Relaxed structures from a DFT study of a Ga dangling bond (backed by three N) near the interface of HfO2 on GaN(0001)

They can include metastable forms and reference structures, such as a clean host or a free molecule. Learned potentials proposed many of the starting structures, and made any amorphous part.

A reaction's end (Ga75H5Hf36N75O73, charge +1), relaxed in HSE06:
264
Lattice="11.4785 0 0 -0.4415 11.47 0 0.3635 -0.1144 23.3649" pbc="T T T"
N 6.722 0.427 0.088
N 8.951 2.606 0.088
N 5.777 3.387 0.085
N 2.568 3.983 0.118
N 4.89 6.394 0.129
N 10.252 7.877 0.1
N 0.996 10.257 0.12
N 0.573 1.595 0.19
N 10.976 4.727 0.155
N 1.837 7.03 0.155
N 7.002 8.641 0.214
N 4.167 9.351 0.223
N 8.009 5.643 0.276
N 9.332 10.93 0.337
N 3.668 0.984 0.369
Ga 4.372 4.577 0.724
Ga 0.554 8.434 0.707
Ga 8.821 9.081 0.729
Ga 8.486 0.85 0.79
Ga 10.734 2.915 0.822
Ga 7.548 3.793 0.781
Ga 1.26 5.265 0.805
Ga 9.835 6.113 0.828
Ga 5.842 10.083 0.849
Ga 2.799 10.602 0.769
Ga 5.393 1.633 0.871
Ga 2.248 2.206 0.901
Ga 3.555 7.614 0.9
Ga 6.633 6.866 0.95
Ga -0.335 11.393 0.991
N 4.445 4.579 2.724
N 0.514 8.396 2.714
N 8.884 9.139 2.733
N 8.47 0.766 2.759
N 5.381 1.545 2.805
N 2.271 2.261 2.837
N 10.679 3.006 2.793
N 7.576 3.818 2.756
N 1.358 5.32 2.768
N 9.779 6.105 2.785
N 3.579 7.625 2.826
N 5.828 9.979 2.805
N 2.732 10.671 2.763
N 6.666 6.86 2.855
N -0.373 11.419 2.89
Ga 6.712 0.278 3.426
Ga 3.612 0.983 3.405
Ga 8.903 2.54 3.407
Ga 5.798 3.339 3.393
Ga 2.698 4.063 3.403
Ga 11.086 4.803 3.409
Ga 8.021 5.59 3.426
Ga 4.889 6.337 3.428
Ga 1.798 7.106 3.397
Ga 10.226 7.898 3.383
Ga 7.132 8.669 3.413
Ga 4.058 9.422 3.403
Ga 0.985 10.143 3.421
Ga 9.31 10.915 3.412
Ga 0.506 1.753 3.461
N 6.703 0.242 5.373
N 3.605 0.992 5.36
N 0.5 1.764 5.405
N 8.901 2.531 5.377
N 5.807 3.312 5.352
N 2.708 4.066 5.366
N 11.094 4.816 5.377
N 8.014 5.593 5.381
N 4.912 6.354 5.378
N 1.817 7.11 5.364
N 10.218 7.887 5.365
N 7.134 8.65 5.38
N 4.048 9.406 5.364
N 0.958 10.162 5.38
N 9.326 10.927 5.377
Ga 11.542 -0.03 5.984
Ga 8.46 0.745 6.004
Ga 5.373 1.516 5.967
Ga 2.279 2.271 5.977
Ga 10.661 3.043 6.029
Ga 7.574 3.806 5.993
Ga 4.476 4.572 5.988
Ga 1.379 5.331 6.004
Ga 9.781 6.099 5.997
Ga 6.679 6.866 5.998
Ga 3.585 7.629 5.993
Ga 0.504 8.383 6.002
Ga 8.893 9.151 6.018
Ga 5.806 9.926 5.991
Ga 2.727 10.678 5.991
N 11.542 -0.013 7.947
N 5.385 1.496 7.912
N 2.281 2.27 7.926
N 4.489 4.57 7.935
N 5.797 9.917 7.95
N 2.719 10.679 7.942
N 8.461 0.731 7.966
N 10.669 3.045 8.009
N 7.585 3.801 7.952
N 1.38 5.332 7.977
N 9.777 6.091 7.968
N 6.675 6.866 7.97
N 3.584 7.626 7.961
N 0.502 8.384 7.966
N 8.893 9.156 8.012
Ga 3.619 1.003 8.533
Ga 5.806 3.276 8.534
Ga 2.729 4.047 8.542
Ga 6.686 0.221 8.584
Ga 0.537 1.756 8.588
Ga 8.889 2.511 8.582
Ga 11.098 4.84 8.636
Ga 8.005 5.591 8.584
Ga 4.901 6.349 8.592
Ga 1.829 7.115 8.599
Ga 10.228 7.858 8.586
Ga 7.094 8.651 8.59
Ga 4.038 9.41 8.592
Ga 0.947 10.185 8.554
Ga 9.359 10.961 8.593
N 6.696 0.2 10.534
N 3.639 1.009 10.458
N 5.814 3.256 10.462
N 2.76 4.035 10.48
N 7.987 5.587 10.541
N 0.936 10.198 10.49
N 0.561 1.763 10.564
N 8.888 2.476 10.557
N 4.879 6.353 10.561
N 1.802 7.114 10.584
N 10.216 7.864 10.579
N 7.098 8.67 10.595
N 4.029 9.414 10.551
N 9.377 10.948 10.614
N 11.099 4.856 10.656
Ga 8.888 9.149 10.927
Ga 2.367 2.268 11.126
Ga 10.67 3.024 11.073
Ga 7.546 3.779 11.059
Ga 4.52 4.524 11.121
Ga 1.468 5.277 11.134
Ga 0.499 8.452 11.118
Ga 2.709 10.722 11.083
Ga 8.419 0.682 11.189
Ga 5.386 1.496 11.162
Ga 6.66 6.866 11.157
Ga 3.567 7.653 11.195
Ga 11.606 -0.012 11.258
Ga 9.705 6.108 11.311
Ga 5.746 9.959 11.288
O 10.583 2.775 12.917
O 7.525 3.686 12.927
O 4.79 4.218 12.946
O 2.053 5.269 12.941
O 2.484 11.03 12.861
O 5.352 1.27 12.96
O 2.487 2.388 13.018
O 6.417 6.891 12.991
O 0.613 8.621 12.988
O 0.302 0.067 13.123
O 8.313 0.572 13.109
O 9.282 6.366 13.074
O 3.389 7.865 13.074
H 8.929 8.837 13.125
H 9.204 9.545 13.102
O 5.645 9.916 13.137
Hf 8.81 2.455 13.914
Hf 1.529 7.042 13.894
Hf 0.684 1.93 13.991
Hf 6.418 5.089 14.098
Hf 3.901 0.834 14.168
Hf 5.137 8.038 14.19
Hf 3.328 4.338 14.338
Hf 1.227 10.197 14.342
O 4.699 6.036 14.609
O 11.44 5.978 14.686
Hf 6.86 11.097 14.683
O 9 4.091 15.047
Hf 9.436 6.184 15.024
O 6.843 8.999 14.967
O 1.855 0.794 15.142
O 1.47 3.414 15.191
O 3.078 10.463 15.165
O 10.453 1.832 15.361
O 2.416 5.912 15.418
O 7.732 1.697 15.509
O 3.95 2.536 15.455
O 1.455 8.288 15.466
O 5.541 0.408 15.557
O 7.437 6.279 15.559
O 6.012 4.085 15.781
O 11.317 10.152 15.796
O 8.55 10.734 15.868
O 4.292 8.387 16.1
O 9.687 7.937 16.222
Hf 0.7 4.95 16.334
Hf 10.732 0.181 16.684
Hf 6.004 2.229 16.718
Hf 7.843 8.863 16.668
Hf 9.382 3.143 16.909
O 9.989 5.268 16.866
Hf 4.178 10.393 16.861
Hf 2.987 7.124 17.001
Hf 2.526 2.224 17.064
O 6.234 10.192 17.105
Hf 0.008 8.585 17.184
O 4.657 5.865 17.314
O 2.438 4.353 17.356
Hf 6.679 5.463 17.421
O 0.753 6.605 17.487
O 0.849 1.207 17.556
O 7.545 3.457 17.572
O 11.385 3.602 17.61
O 3.549 0.522 17.722
O 6.905 7.508 17.889
O 2.072 8.906 17.855
O 9.807 1.443 18.034
O 4.425 2.829 18.11
O 10.63 10.201 18.188
O 6.12 0.924 18.355
O 8.191 9.58 18.667
Hf 3.83 4.74 18.807
O 8.413 5.816 18.824
O 4.432 9.835 18.841
Hf 10.376 5.633 18.871
O 3.072 6.723 19.066
O 10.493 7.655 19.109
Hf 11.528 2.265 19.202
O 5.869 4.846 19.247
Hf 6.378 10.574 19.16
O 2.123 2.747 19.327
Hf 4.336 1.147 19.633
O 10.073 3.728 19.641
Hf 7.88 7.596 19.724
Hf 2.861 8.915 19.718
Hf 9.65 10.479 19.951
O 11.411 0.561 20.309
O 8.363 0.164 20.43
O 6.431 8.924 20.443
O 2.352 10.7 20.373
O 5.723 0.058 20.738
O 5.554 2.501 20.702
O 1.369 5.124 20.785
O 1.367 7.896 20.862
O 3.91 4.704 20.958
O 9.047 8.729 20.975
O 10.069 5.904 21.065
O 4.006 7.92 21.131
Hf 6.158 4.404 21.16
O 6.878 6.464 21.186
O 2.954 1.482 21.323
O 11.669 2.852 21.292
O 7.935 3.411 21.279
Hf 10.852 7.833 21.296
O 11.156 9.868 21.253
Hf 2.136 3.347 21.444
Hf 7.102 1.336 21.498
Hf 2.647 6.441 21.455
Hf 1.448 -0.062 21.617
Hf 9.995 3.929 21.677
Hf 5.776 8.032 22.078
H 3.977 0.975 22.718
H 8.269 5.767 22.652
H 9.804 10.813 22.694
